Relaxed structures from a DFT study of an adlayer of CN on Si-terminated CoSi2(111)

They can include metastable forms and reference structures, such as a clean host or a free molecule. Learned potentials proposed many of the starting structures, and made any amorphous part.

A slab (C13Co36N13Si72), relaxed in rev-vdW-DF2 with the first 54 atoms held:
134
Lattice="11.3475 0 0 -5.6737 9.8272 0 0 0 27.5" pbc="T T F"
Si 0 2.184 6
Si 3.783 2.184 6
Si 7.565 2.184 6
Si -1.891 5.46 6
Si 1.891 5.46 6
Si 5.674 5.46 6
Si -3.782 8.735 6
Si 0 8.735 6
Si 3.783 8.735 6
Co 1.891 1.092 6.772
Co 5.674 1.092 6.772
Co 9.456 1.092 6.772
Co 0 4.368 6.772
Co 3.783 4.368 6.772
Co 7.565 4.368 6.772
Co -1.891 7.643 6.772
Co 1.891 7.643 6.772
Co 5.674 7.643 6.772
Si 0 0 7.544
Si 3.783 0 7.544
Si 7.565 0 7.544
Si -1.891 3.276 7.544
Si 1.891 3.276 7.544
Si 5.674 3.276 7.544
Si -3.783 6.552 7.544
Si 0 6.552 7.544
Si 3.783 6.552 7.544
Si 1.891 1.092 9.088
Si 5.674 1.092 9.088
Si 9.456 1.092 9.088
Si 0 4.368 9.088
Si 3.783 4.368 9.088
Si 7.565 4.368 9.088
Si -1.891 7.643 9.088
Si 1.891 7.643 9.088
Si 5.674 7.643 9.088
Co 0 0 9.861
Co 3.783 0 9.861
Co 7.565 0 9.861
Co -1.891 3.276 9.861
Co 1.891 3.276 9.861
Co 5.674 3.276 9.861
Co -3.783 6.552 9.861
Co 0 6.552 9.861
Co 3.783 6.552 9.861
Si 0 2.184 10.633
Si 3.783 2.184 10.633
Si 7.565 2.184 10.633
Si -1.891 5.46 10.633
Si 1.891 5.46 10.633
Si 5.674 5.46 10.633
Si -3.782 8.735 10.633
Si 0 8.735 10.633
Si 3.783 8.735 10.633
Si 3.837 0.017 12.186
Si 7.575 0.003 12.181
Si 1.906 3.253 12.18
Si 5.68 3.277 12.167
Si 9.433 3.3 12.186
Si 3.752 6.534 12.17
Si 7.527 6.545 12.18
Si 0.015 6.558 12.19
Si -5.666 9.815 12.176
Co -0.026 2.182 12.909
Co -3.736 8.744 12.899
Co 3.786 8.718 12.925
Co 3.834 2.196 12.985
Co 7.553 2.184 12.964
Co 1.887 5.415 12.965
Co 5.612 5.442 12.956
Co -1.911 5.513 12.954
Co 0.046 8.74 13.013
Si 1.887 1.112 13.646
Si 9.449 1.067 13.71
Si -0.04 4.355 13.684
Si 7.531 4.388 13.694
Si 1.929 7.601 13.746
Si 5.707 7.654 13.672
Si 5.693 1.091 13.812
Si 3.751 4.344 13.848
Si -1.862 7.687 13.771
Si -0.061 2.189 15.196
Si 7.556 2.227 15.24
Si 1.818 5.343 15.247
Si -1.94 5.549 15.224
Si 5.503 5.516 15.243
Si 3.814 8.654 15.22
Si -3.653 8.837 15.173
Si 3.791 2.109 15.28
Si 0.084 8.773 15.289
Co 1.834 1.17 15.938
Co 9.418 1.072 16.042
Co -0.156 4.328 16.016
Co 7.517 4.414 15.961
Co 5.805 7.704 15.97
Co 1.955 7.448 16.1
Co -1.824 7.802 16.225
Co 5.762 1.048 16.308
Co 3.621 4.376 16.369
Si -3.738 6.662 16.634
Si -5.57 9.81 16.599
Si 9.343 3.228 16.737
Si -0.031 6.601 16.661
Si 1.991 9.777 16.732
Si 1.682 3.235 16.845
Si 5.585 3.259 16.755
C 2.538 0.914 17.513
C 5.247 7.298 17.563
C 10.04 0.797 17.722
C -0.276 4.932 17.706
C 6.637 4.369 17.83
C 2.275 8.045 17.775
Si -1.098 9.478 17.786
N 7.309 5.363 17.895
Si 3.162 6.056 17.939
C -2.588 7.782 17.925
C 6.144 1.541 18.058
C 3.97 3.841 18.105
N 10.903 0.324 18.424
N 3.273 0.671 18.429
N -0.305 5.881 18.452
N 4.655 6.83 18.498
N 2.303 9.062 18.452
C 1.269 3.015 18.64
C 9.178 3.255 18.58
N -3.199 7.747 18.942
N 6.474 1.79 19.165
N 4.136 3.506 19.229
N -0.363 8.833 19.202
N 2.308 5.84 19.412
N 0.921 2.779 19.728
N 9.088 3.329 19.742
C -0.02 8.479 20.283
C 1.895 5.802 20.529

A slab (C13Co36N13Si72), relaxed in rev-vdW-DF2 with the first 54 atoms held:
134
Lattice="11.3475 0 0 -5.6737 9.8272 0 0 0 27.5" pbc="T T F"
Si 0 2.184 6
Si 3.783 2.184 6
Si 7.565 2.184 6
Si -1.891 5.46 6
Si 1.891 5.46 6
Si 5.674 5.46 6
Si -3.782 8.735 6
Si 0 8.735 6
Si 3.783 8.735 6
Co 1.891 1.092 6.772
Co 5.674 1.092 6.772
Co 9.456 1.092 6.772
Co 0 4.368 6.772
Co 3.783 4.368 6.772
Co 7.565 4.368 6.772
Co -1.891 7.643 6.772
Co 1.891 7.643 6.772
Co 5.674 7.643 6.772
Si 0 0 7.544
Si 3.783 0 7.544
Si 7.565 0 7.544
Si -1.891 3.276 7.544
Si 1.891 3.276 7.544
Si 5.674 3.276 7.544
Si -3.783 6.552 7.544
Si 0 6.552 7.544
Si 3.783 6.552 7.544
Si 1.891 1.092 9.088
Si 5.674 1.092 9.088
Si 9.456 1.092 9.088
Si 0 4.368 9.088
Si 3.783 4.368 9.088
Si 7.565 4.368 9.088
Si -1.891 7.643 9.088
Si 1.891 7.643 9.088
Si 5.674 7.643 9.088
Co 0 0 9.861
Co 3.783 0 9.861
Co 7.565 0 9.861
Co -1.891 3.276 9.861
Co 1.891 3.276 9.861
Co 5.674 3.276 9.861
Co -3.783 6.552 9.861
Co 0 6.552 9.861
Co 3.783 6.552 9.861
Si 0 2.184 10.633
Si 3.783 2.184 10.633
Si 7.565 2.184 10.633
Si -1.891 5.46 10.633
Si 1.891 5.46 10.633
Si 5.674 5.46 10.633
Si -3.782 8.735 10.633
Si 0 8.735 10.633
Si 3.783 8.735 10.633
Si 3.813 0.013 12.18
Si 7.581 0.011 12.178
Si 1.909 3.259 12.182
Si 5.67 3.276 12.169
Si 9.437 3.293 12.185
Si 0.02 6.547 12.198
Si 3.777 6.545 12.168
Si 7.526 6.523 12.189
Si -5.644 9.824 12.173
Co -0.017 2.188 12.911
Co -3.741 8.721 12.908
Co 3.808 8.743 12.903
Co 3.818 2.183 12.995
Co 7.554 2.189 12.956
Co 1.926 5.424 12.982
Co 5.606 5.429 12.992
Co -1.906 5.477 12.962
Co 0.03 8.757 12.959
Si 1.883 1.095 13.664
Si 9.457 1.093 13.715
Si -0.002 4.364 13.705
Si 7.53 4.386 13.731
Si 1.924 7.628 13.691
Si 5.705 7.65 13.686
Si -1.86 7.66 13.734
Si 5.685 1.103 13.795
Si 3.75 4.307 13.87
Si -0.054 2.204 15.203
Si 7.569 2.234 15.222
Si -1.964 5.473 15.245
Si 3.828 8.738 15.163
Si -3.674 8.756 15.196
Si 0.038 8.821 15.22
Si 3.768 2.075 15.321
Si 1.927 5.423 15.291
Si 5.445 5.495 15.295
Co 1.791 1.112 15.943
Co -0.1 4.336 16.018
Co 1.908 7.654 15.976
Co 5.726 7.686 16.002
Co 9.421 1.133 16.069
Co 7.463 4.405 16.08
Co -1.775 7.715 16.11
Co 5.738 1.071 16.287
Co 3.619 4.32 16.475
Si 0.049 6.571 16.523
Si 7.527 6.561 16.635
Si -5.625 9.791 16.627
Si 7.661 0.043 16.695
Si 5.616 3.274 16.7
Si 9.36 3.306 16.812
Si 1.691 3.18 16.869
C 2.4 0.688 17.514
C 5.272 7.2 17.621
C 0.02 4.971 17.695
Si -1.151 9.435 17.652
C 9.985 0.781 17.752
C -2.414 7.425 17.759
C 6.946 4.379 17.873
C 2.4 7.299 17.855
N 2.248 8.506 17.86
C 6.508 1.318 17.953
C 4.076 3.493 18.07
N 3.086 0.308 18.425
Si 3.353 5.73 18.356
N 0.171 5.938 18.406
N 10.8 0.254 18.472
N -3.261 6.953 18.482
N 4.828 6.677 18.605
C 1.331 2.888 18.665
C -1.912 3.372 18.657
N 7.171 1.39 18.933
N 6.627 4.438 19.009
N -0.345 8.789 19.043
N 4.29 2.888 19.069
N 1.094 2.609 19.772
N -1.805 3.483 19.813
N 2.754 5.385 19.918
C 0.097 8.478 20.102
C 2.368 5.271 21.037

A slab (C13Co36N13Si72), relaxed in rev-vdW-DF2 with the first 54 atoms held:
134
Lattice="11.3475 0 0 -5.6737 9.8272 0 0 0 27.5" pbc="T T F"
Si 0 2.184 6
Si 3.783 2.184 6
Si 7.565 2.184 6
Si -1.891 5.46 6
Si 1.891 5.46 6
Si 5.674 5.46 6
Si -3.782 8.735 6
Si 0 8.735 6
Si 3.783 8.735 6
Co 1.891 1.092 6.772
Co 5.674 1.092 6.772
Co 9.456 1.092 6.772
Co 0 4.368 6.772
Co 3.783 4.368 6.772
Co 7.565 4.368 6.772
Co -1.891 7.643 6.772
Co 1.891 7.643 6.772
Co 5.674 7.643 6.772
Si 0 0 7.544
Si 3.783 0 7.544
Si 7.565 0 7.544
Si -1.891 3.276 7.544
Si 1.891 3.276 7.544
Si 5.674 3.276 7.544
Si -3.783 6.552 7.544
Si 0 6.552 7.544
Si 3.783 6.552 7.544
Si 1.891 1.092 9.088
Si 5.674 1.092 9.088
Si 9.456 1.092 9.088
Si 0 4.368 9.088
Si 3.783 4.368 9.088
Si 7.565 4.368 9.088
Si -1.891 7.643 9.088
Si 1.891 7.643 9.088
Si 5.674 7.643 9.088
Co 0 0 9.861
Co 3.783 0 9.861
Co 7.565 0 9.861
Co -1.891 3.276 9.861
Co 1.891 3.276 9.861
Co 5.674 3.276 9.861
Co -3.783 6.552 9.861
Co 0 6.552 9.861
Co 3.783 6.552 9.861
Si 0 2.184 10.633
Si 3.783 2.184 10.633
Si 7.565 2.184 10.633
Si -1.891 5.46 10.633
Si 1.891 5.46 10.633
Si 5.674 5.46 10.633
Si -3.782 8.735 10.633
Si 0 8.735 10.633
Si 3.783 8.735 10.633
Si 3.807 0.019 12.18
Si 1.908 3.263 12.181
Si 5.671 3.275 12.166
Si 9.439 3.296 12.182
Si 3.776 6.545 12.165
Si 7.527 6.532 12.186
Si 0.024 6.552 12.195
Si -5.647 9.823 12.175
Si 1.898 9.822 12.182
Co -0.018 2.191 12.911
Co 7.555 2.177 12.947
Co -3.744 8.728 12.915
Co 3.811 8.732 12.906
Co 3.819 2.191 12.997
Co 1.929 5.43 12.977
Co 5.603 5.431 12.986
Co -1.898 5.489 12.956
Co 0.007 8.752 12.977
Si 1.88 1.105 13.666
Si 9.46 1.082 13.704
Si 0.005 4.368 13.694
Si 7.54 4.383 13.686
Si 1.917 7.632 13.692
Si 5.706 7.644 13.703
Si 5.682 1.101 13.799
Si -1.874 7.66 13.764
Si 3.748 4.32 13.878
Si -0.045 2.204 15.198
Si 7.56 2.214 15.21
Si -1.931 5.487 15.23
Si 3.827 8.716 15.169
Si -3.681 8.796 15.195
Si -0.021 8.815 15.245
Si 3.763 2.084 15.315
Si 1.934 5.446 15.293
Si 5.466 5.488 15.287
Co 7.507 4.38 15.95
Co 1.795 1.125 15.956
Co -0.069 4.35 16.007
Co 1.872 7.662 15.97
Co 5.741 7.682 16.036
Co 9.428 1.108 16.052
Co -1.846 7.705 16.213
Co 5.734 1.068 16.288
Co 3.622 4.323 16.497
Si -3.765 6.619 16.616
Si 0.015 6.592 16.563
Si -5.618 9.795 16.644
Si 7.654 0.041 16.678
Si 5.592 3.251 16.714
Si 9.399 3.284 16.708
Si 1.697 3.191 16.881
C 2.467 0.779 17.526
C 9.971 0.787 17.748
C 0.034 4.969 17.693
C 5.258 7.213 17.65
Si -1.135 9.419 17.692
C 7.196 5.226 17.816
C 2.389 7.307 17.829
N 6.639 4.167 17.917
N 2.245 8.517 17.852
C 6.494 1.324 17.955
C -2.464 7.557 17.964
C 4.047 3.573 18.137
N 3.19 0.475 18.434
Si 3.331 5.75 18.375
N 0.152 5.925 18.424
N 10.789 0.28 18.479
C 9.312 3.461 18.548
N 4.814 6.685 18.634
C 1.282 2.914 18.672
N 7.157 1.438 18.93
N -2.936 7.436 19.045
N -0.272 8.832 19.072
N 4.311 3.064 19.177
N -2.079 3.7 19.69
N 0.961 2.663 19.765
N 2.693 5.442 19.931
C 0.223 8.53 20.108
C 2.274 5.36 21.041

A slab (C14Co36N14Si72), relaxed in rev-vdW-DF2 with the first 54 atoms held:
136
Lattice="11.3475 0 0 -5.6737 9.8272 0 0 0 27.5" pbc="T T F"
Si 0 2.184 6
Si 3.783 2.184 6
Si 7.565 2.184 6
Si -1.891 5.46 6
Si 1.891 5.46 6
Si 5.674 5.46 6
Si -3.782 8.735 6
Si 0 8.735 6
Si 3.783 8.735 6
Co 1.891 1.092 6.772
Co 5.674 1.092 6.772
Co 9.456 1.092 6.772
Co 0 4.368 6.772
Co 3.783 4.368 6.772
Co 7.565 4.368 6.772
Co -1.891 7.643 6.772
Co 1.891 7.643 6.772
Co 5.674 7.643 6.772
Si 0 0 7.544
Si 3.783 0 7.544
Si 7.565 0 7.544
Si -1.891 3.276 7.544
Si 1.891 3.276 7.544
Si 5.674 3.276 7.544
Si -3.783 6.552 7.544
Si 0 6.552 7.544
Si 3.783 6.552 7.544
Si 1.891 1.092 9.088
Si 5.674 1.092 9.088
Si 9.456 1.092 9.088
Si 0 4.368 9.088
Si 3.783 4.368 9.088
Si 7.565 4.368 9.088
Si -1.891 7.643 9.088
Si 1.891 7.643 9.088
Si 5.674 7.643 9.088
Co 0 0 9.861
Co 3.783 0 9.861
Co 7.565 0 9.861
Co -1.891 3.276 9.861
Co 1.891 3.276 9.861
Co 5.674 3.276 9.861
Co -3.783 6.552 9.861
Co 0 6.552 9.861
Co 3.783 6.552 9.861
Si 0 2.184 10.633
Si 3.783 2.184 10.633
Si 7.565 2.184 10.633
Si -1.891 5.46 10.633
Si 1.891 5.46 10.633
Si 5.674 5.46 10.633
Si -3.782 8.735 10.633
Si 0 8.735 10.633
Si 3.783 8.735 10.633
Si 3.809 0.01 12.185
Si 7.591 0.013 12.177
Si -1.869 3.274 12.188
Si 1.925 3.256 12.183
Si 5.672 3.281 12.187
Si 0.03 6.535 12.198
Si 3.791 6.547 12.163
Si 7.536 6.512 12.183
Si -5.634 9.817 12.163
Co 0.031 2.174 12.934
Co 7.578 2.198 12.941
Co -3.744 8.709 12.901
Co 3.81 8.749 12.895
Co 0.032 8.75 12.938
Co 3.803 2.175 13.011
Co 1.938 5.424 12.978
Co 5.611 5.448 13.03
Co -1.895 5.457 12.954
Si 1.893 1.068 13.742
Si 9.484 1.095 13.712
Si 0.015 4.353 13.718
Si 7.533 4.389 13.73
Si -1.86 7.649 13.71
Si 1.935 7.634 13.678
Si 5.691 7.659 13.687
Si 5.7 1.109 13.755
Si 3.765 4.311 13.855
Si 7.64 2.238 15.2
Si -1.938 5.445 15.238
Si -3.735 8.695 15.169
Si 0.053 8.808 15.189
Si 3.862 8.753 15.164
Si 3.748 2.054 15.322
Si 0.027 2.171 15.251
Si 1.956 5.426 15.291
Si 5.438 5.556 15.347
Co 1.923 7.657 15.947
Co -0.056 4.342 16.026
Co 5.716 7.744 16.049
Co 1.821 0.987 16.062
Co 9.506 1.103 16.064
Co 7.489 4.404 16.076
Co -1.781 7.681 16.063
Co 5.777 1.105 16.184
Co 3.664 4.308 16.457
Si 0.063 6.58 16.502
Si 7.487 6.558 16.628
Si 7.693 0.047 16.657
Si 5.646 3.279 16.659
Si 9.404 3.288 16.8
Si 1.716 3.17 16.855
Si -1.27 9.562 17.329
N 2.8 0.34 17.668
C 9.934 0.736 17.73
C 0.067 5.005 17.7
C -2.386 7.367 17.714
C 2.425 7.317 17.816
N 2.198 8.514 17.847
C 1.597 0.245 17.88
C 6.544 1.353 17.862
C 6.921 4.429 17.858
C 5.461 7.648 17.933
C 4.052 3.344 18
Si 3.483 5.785 18.267
N 0.184 5.992 18.394
N -3.222 6.995 18.502
C 1.328 2.768 18.636
C -1.908 3.419 18.642
N 4.802 6.868 18.659
N 10.281 0.352 18.814
N 7.173 1.443 18.862
N 4.208 2.632 18.934
N -0.695 9.09 18.902
N 6.484 4.51 18.954
Si 6.023 9.194 18.959
N 1.053 2.281 19.662
N -1.825 3.594 19.792
N 2.854 5.314 19.794
C -0.3 8.776 19.979
C -4.81 8.867 20.663
C 2.433 5.066 20.877
N -4.415 8.606 21.726

A slab (C14Co36N14Si72), relaxed in rev-vdW-DF2 with the first 54 atoms held:
136
Lattice="11.3475 0 0 -5.6737 9.8272 0 0 0 27.5" pbc="T T F"
Si 0 2.184 6
Si 3.783 2.184 6
Si 7.565 2.184 6
Si -1.891 5.46 6
Si 1.891 5.46 6
Si 5.674 5.46 6
Si -3.782 8.735 6
Si 0 8.735 6
Si 3.783 8.735 6
Co 1.891 1.092 6.772
Co 5.674 1.092 6.772
Co 9.456 1.092 6.772
Co 0 4.368 6.772
Co 3.783 4.368 6.772
Co 7.565 4.368 6.772
Co -1.891 7.643 6.772
Co 1.891 7.643 6.772
Co 5.674 7.643 6.772
Si 0 0 7.544
Si 3.783 0 7.544
Si 7.565 0 7.544
Si -1.891 3.276 7.544
Si 1.891 3.276 7.544
Si 5.674 3.276 7.544
Si -3.783 6.552 7.544
Si 0 6.552 7.544
Si 3.783 6.552 7.544
Si 1.891 1.092 9.088
Si 5.674 1.092 9.088
Si 9.456 1.092 9.088
Si 0 4.368 9.088
Si 3.783 4.368 9.088
Si 7.565 4.368 9.088
Si -1.891 7.643 9.088
Si 1.891 7.643 9.088
Si 5.674 7.643 9.088
Co 0 0 9.861
Co 3.783 0 9.861
Co 7.565 0 9.861
Co -1.891 3.276 9.861
Co 1.891 3.276 9.861
Co 5.674 3.276 9.861
Co -3.783 6.552 9.861
Co 0 6.552 9.861
Co 3.783 6.552 9.861
Si 0 2.184 10.633
Si 3.783 2.184 10.633
Si 7.565 2.184 10.633
Si -1.891 5.46 10.633
Si 1.891 5.46 10.633
Si 5.674 5.46 10.633
Si -3.782 8.735 10.633
Si 0 8.735 10.633
Si 3.783 8.735 10.633
Si 3.808 0.01 12.185
Si 7.592 0.013 12.177
Si -1.869 3.274 12.188
Si 1.925 3.256 12.183
Si 5.672 3.281 12.187
Si 0.03 6.535 12.198
Si 3.791 6.547 12.163
Si 7.536 6.512 12.183
Si -5.634 9.817 12.164
Co 0.031 2.174 12.935
Co 7.578 2.198 12.941
Co -3.744 8.709 12.902
Co 3.81 8.749 12.896
Co 0.033 8.751 12.938
Co 3.802 2.174 13.012
Co 1.938 5.424 12.978
Co 5.611 5.448 13.031
Co -1.896 5.457 12.953
Si 1.892 1.068 13.743
Si 9.484 1.096 13.712
Si 0.015 4.353 13.717
Si 7.533 4.389 13.729
Si -1.86 7.649 13.71
Si 1.935 7.634 13.677
Si 5.692 7.659 13.688
Si 5.7 1.109 13.755
Si 3.765 4.31 13.855
Si 7.64 2.237 15.2
Si -1.938 5.446 15.238
Si -3.734 8.696 15.17
Si 0.054 8.809 15.188
Si 3.862 8.753 15.165
Si 3.747 2.053 15.323
Si 0.027 2.171 15.251
Si 1.956 5.426 15.29
Si 5.438 5.557 15.348
Co 1.923 7.657 15.946
Co -0.056 4.343 16.024
Co 1.819 0.986 16.065
Co 9.507 1.103 16.065
Co 7.489 4.404 16.076
Co -1.78 7.682 16.062
Co 5.717 7.746 16.051
Co 5.777 1.105 16.185
Co 3.664 4.307 16.457
Si 0.064 6.581 16.5
Si 7.488 6.558 16.628
Si 7.694 0.047 16.658
Si 5.646 3.279 16.658
Si 9.404 3.288 16.799
Si 1.716 3.17 16.854
Si -1.272 9.563 17.328
N 2.799 0.34 17.674
C 9.936 0.738 17.732
C 0.068 5.006 17.699
C -2.382 7.362 17.712
C 2.425 7.316 17.814
N 2.199 8.513 17.848
C 1.596 0.246 17.885
C 6.544 1.351 17.863
C 6.921 4.426 17.857
C 5.462 7.65 17.937
C 4.051 3.344 18
Si 3.483 5.785 18.266
N 0.186 5.992 18.393
N -3.215 6.983 18.5
C 1.328 2.777 18.635
C -1.909 3.421 18.641
N 4.803 6.866 18.657
N 10.281 0.358 18.818
N 7.173 1.439 18.862
N 4.206 2.631 18.935
N -0.698 9.089 18.902
N 6.484 4.505 18.954
Si 6.018 9.196 18.96
N 1.052 2.311 19.67
N -1.829 3.599 19.791
N 2.856 5.317 19.796
C -0.315 8.778 19.984
N -4.86 8.898 20.557
C 2.44 5.078 20.883
C -4.441 8.614 21.634

A slab (C14Co36N14Si72), relaxed in rev-vdW-DF2 with the first 54 atoms held:
136
Lattice="11.3475 0 0 -5.6737 9.8272 0 0 0 27.5" pbc="T T F"
Si 0 2.184 6
Si 3.783 2.184 6
Si 7.565 2.184 6
Si -1.891 5.46 6
Si 1.891 5.46 6
Si 5.674 5.46 6
Si -3.782 8.735 6
Si 0 8.735 6
Si 3.783 8.735 6
Co 1.891 1.092 6.772
Co 5.674 1.092 6.772
Co 9.456 1.092 6.772
Co 0 4.368 6.772
Co 3.783 4.368 6.772
Co 7.565 4.368 6.772
Co -1.891 7.643 6.772
Co 1.891 7.643 6.772
Co 5.674 7.643 6.772
Si 0 0 7.544
Si 3.783 0 7.544
Si 7.565 0 7.544
Si -1.891 3.276 7.544
Si 1.891 3.276 7.544
Si 5.674 3.276 7.544
Si -3.783 6.552 7.544
Si 0 6.552 7.544
Si 3.783 6.552 7.544
Si 1.891 1.092 9.088
Si 5.674 1.092 9.088
Si 9.456 1.092 9.088
Si 0 4.368 9.088
Si 3.783 4.368 9.088
Si 7.565 4.368 9.088
Si -1.891 7.643 9.088
Si 1.891 7.643 9.088
Si 5.674 7.643 9.088
Co 0 0 9.861
Co 3.783 0 9.861
Co 7.565 0 9.861
Co -1.891 3.276 9.861
Co 1.891 3.276 9.861
Co 5.674 3.276 9.861
Co -3.783 6.552 9.861
Co 0 6.552 9.861
Co 3.783 6.552 9.861
Si 0 2.184 10.633
Si 3.783 2.184 10.633
Si 7.565 2.184 10.633
Si -1.891 5.46 10.633
Si 1.891 5.46 10.633
Si 5.674 5.46 10.633
Si -3.782 8.735 10.633
Si 0 8.735 10.633
Si 3.783 8.735 10.633
Si 3.81 0.011 12.185
Si 7.593 0.015 12.176
Si -1.874 3.275 12.187
Si 1.926 3.256 12.183
Si 5.672 3.279 12.186
Si 0.031 6.539 12.197
Si 3.794 6.547 12.162
Si 7.534 6.509 12.184
Si -5.634 9.817 12.163
Co 0.028 2.176 12.932
Co 7.576 2.196 12.95
Co -3.743 8.709 12.898
Co 3.811 8.748 12.894
Co 0.035 8.755 12.94
Co 3.802 2.172 13.017
Co 1.941 5.426 12.972
Co 5.609 5.444 13.039
Co -1.895 5.459 12.954
Si 1.889 1.068 13.739
Si 9.481 1.096 13.712
Si 0.018 4.356 13.708
Si 7.534 4.388 13.728
Si 1.935 7.634 13.675
Si -1.858 7.653 13.708
Si 5.692 7.656 13.686
Si 5.699 1.111 13.766
Si 3.762 4.308 13.861
Si 0.024 2.178 15.243
Si 7.628 2.234 15.213
Si -1.93 5.449 15.237
Si -3.734 8.7 15.163
Si 0.059 8.817 15.192
Si 3.861 8.752 15.159
Si 3.737 2.043 15.33
Si 1.961 5.429 15.285
Si 5.436 5.539 15.361
Co 1.927 7.659 15.944
Co -0.04 4.35 16.013
Co 7.51 4.413 16.033
Co 5.708 7.747 16.042
Co 1.8 0.978 16.064
Co 9.514 1.093 16.066
Co -1.773 7.692 16.063
Co 5.773 1.11 16.209
Co 3.647 4.288 16.467
Si 0.066 6.584 16.494
Si 7.506 6.573 16.563
Si 7.699 0.045 16.669
Si 5.636 3.29 16.677
Si 9.424 3.289 16.755
Si 1.702 3.156 16.863
Si -1.282 9.563 17.342
N 2.778 0.325 17.67
C 9.923 0.725 17.737
C 0.076 5.008 17.69
C -2.383 7.331 17.704
C 2.42 7.302 17.81
N 2.208 8.501 17.846
C 1.575 0.224 17.877
C 6.541 1.296 17.888
N 6.745 4.192 17.86
C 5.446 7.614 17.919
C 3.991 3.326 18.015
Si 3.462 5.768 18.265
N 0.187 5.992 18.388
N -3.226 6.894 18.452
C 1.287 2.754 18.638
C -1.935 3.444 18.595
N 4.812 6.816 18.65
N 10.263 0.329 18.819
N 7.183 1.356 18.881
N -0.735 9.078 18.921
Si 6 9.165 18.949
N 4.179 2.63 18.956
C 6.563 4.422 19.031
N 0.998 2.276 19.664
N -1.893 3.631 19.745
N 2.832 5.311 19.796
C -0.352 8.749 19.998
C -4.814 8.821 20.645
C 2.406 5.068 20.879
N -4.4 8.541 21.695

A slab (C14Co36N14Si72), relaxed in rev-vdW-DF2 with the first 54 atoms held:
136
Lattice="11.3475 0 0 -5.6737 9.8272 0 0 0 27.5" pbc="T T F"
Si 0 2.184 6
Si 3.783 2.184 6
Si 7.565 2.184 6
Si -1.891 5.46 6
Si 1.891 5.46 6
Si 5.674 5.46 6
Si -3.782 8.735 6
Si 0 8.735 6
Si 3.783 8.735 6
Co 1.891 1.092 6.772
Co 5.674 1.092 6.772
Co 9.456 1.092 6.772
Co 0 4.368 6.772
Co 3.783 4.368 6.772
Co 7.565 4.368 6.772
Co -1.891 7.643 6.772
Co 1.891 7.643 6.772
Co 5.674 7.643 6.772
Si 0 0 7.544
Si 3.783 0 7.544
Si 7.565 0 7.544
Si -1.891 3.276 7.544
Si 1.891 3.276 7.544
Si 5.674 3.276 7.544
Si -3.783 6.552 7.544
Si 0 6.552 7.544
Si 3.783 6.552 7.544
Si 1.891 1.092 9.088
Si 5.674 1.092 9.088
Si 9.456 1.092 9.088
Si 0 4.368 9.088
Si 3.783 4.368 9.088
Si 7.565 4.368 9.088
Si -1.891 7.643 9.088
Si 1.891 7.643 9.088
Si 5.674 7.643 9.088
Co 0 0 9.861
Co 3.783 0 9.861
Co 7.565 0 9.861
Co -1.891 3.276 9.861
Co 1.891 3.276 9.861
Co 5.674 3.276 9.861
Co -3.783 6.552 9.861
Co 0 6.552 9.861
Co 3.783 6.552 9.861
Si 0 2.184 10.633
Si 3.783 2.184 10.633
Si 7.565 2.184 10.633
Si -1.891 5.46 10.633
Si 1.891 5.46 10.633
Si 5.674 5.46 10.633
Si -3.782 8.735 10.633
Si 0 8.735 10.633
Si 3.783 8.735 10.633
Si 3.811 0.011 12.184
Si 7.593 0.015 12.177
Si -1.874 3.273 12.187
Si 1.926 3.256 12.183
Si 5.671 3.279 12.186
Si 0.031 6.539 12.197
Si 3.795 6.548 12.162
Si 7.534 6.509 12.184
Si -5.634 9.816 12.163
Co 0.028 2.174 12.931
Co 7.574 2.196 12.948
Co -3.742 8.708 12.898
Co 3.811 8.749 12.896
Co 0.035 8.755 12.94
Co 3.801 2.172 13.017
Co 1.941 5.427 12.972
Co 5.609 5.443 13.039
Co -1.895 5.459 12.953
Si 1.889 1.067 13.74
Si 9.48 1.098 13.714
Si 0.018 4.354 13.707
Si 7.535 4.387 13.73
Si 1.935 7.635 13.676
Si -1.858 7.652 13.707
Si 5.692 7.656 13.685
Si 5.698 1.111 13.766
Si 3.762 4.308 13.859
Si 0.023 2.173 15.244
Si 7.625 2.235 15.213
Si -1.93 5.447 15.235
Si -3.735 8.699 15.163
Si 0.058 8.817 15.192
Si 3.863 8.756 15.163
Si 3.737 2.042 15.329
Si 1.964 5.43 15.283
Si 5.436 5.538 15.36
Co 1.926 7.66 15.945
Co -0.04 4.348 16.011
Co 7.514 4.41 16.037
Co 5.71 7.742 16.041
Co 1.804 0.978 16.063
Co 9.506 1.104 16.068
Co -1.774 7.691 16.063
Co 5.77 1.109 16.211
Co 3.647 4.288 16.467
Si 0.066 6.583 16.49
Si 7.508 6.57 16.562
Si 7.696 0.046 16.67
Si 5.636 3.288 16.677
Si 9.431 3.296 16.774
Si 1.702 3.153 16.861
Si -1.284 9.561 17.344
N 2.777 0.325 17.673
C 9.923 0.724 17.733
C 0.083 5.007 17.683
C -2.383 7.33 17.704
C 2.418 7.302 17.811
N 2.208 8.501 17.847
C 1.573 0.223 17.875
C 6.532 1.29 17.894
N 6.746 4.191 17.857
C 5.445 7.609 17.915
C 3.989 3.328 18.017
Si 3.46 5.768 18.266
N 0.185 5.982 18.392
N -1.93 3.415 18.511
N -3.223 6.891 18.454
C 1.282 2.76 18.637
N 4.812 6.814 18.65
N 10.262 0.325 18.814
N 7.16 1.345 18.896
N -0.738 9.069 18.922
Si 5.999 9.16 18.943
N 4.173 2.633 18.959
C 6.569 4.42 19.029
N 0.975 2.301 19.666
C -1.957 3.542 19.693
N 2.83 5.313 19.799
C -0.361 8.733 19.999
C -4.816 8.822 20.64
C 2.401 5.075 20.881
N -4.401 8.548 21.692
